Relaxed surfaces of TiScGe (P4/nmm)

Miller indices refer to the conventional cell with roughly a = 3.8 Å, c = 7.1 Å. A slab's termination, or an adsorbate's site, needn't be the most stable one. Unless it was free, the lattice is the bulk crystal's, which may come from another functional.

A (001) slab (4 Ge, 4 Sc and 4 Ti atoms), relaxed in PBEsol:
12
Lattice="3.8591 0 0 0 3.8591 0 0 0 27.1375" pbc="T T F"
Sc 2.894 2.894 7.526
Ge 0.965 0.965 8.006
Ti 2.894 0.965 9.938
Ti 0.965 2.894 9.938
Ge 2.894 2.894 11.852
Sc 0.965 0.965 12.45
Sc 2.894 2.894 14.688
Ge 0.965 0.965 15.286
Ti 2.894 0.965 17.199
Ti 0.965 2.894 17.199
Ge 2.894 2.894 19.131
Sc 0.965 0.965 19.611
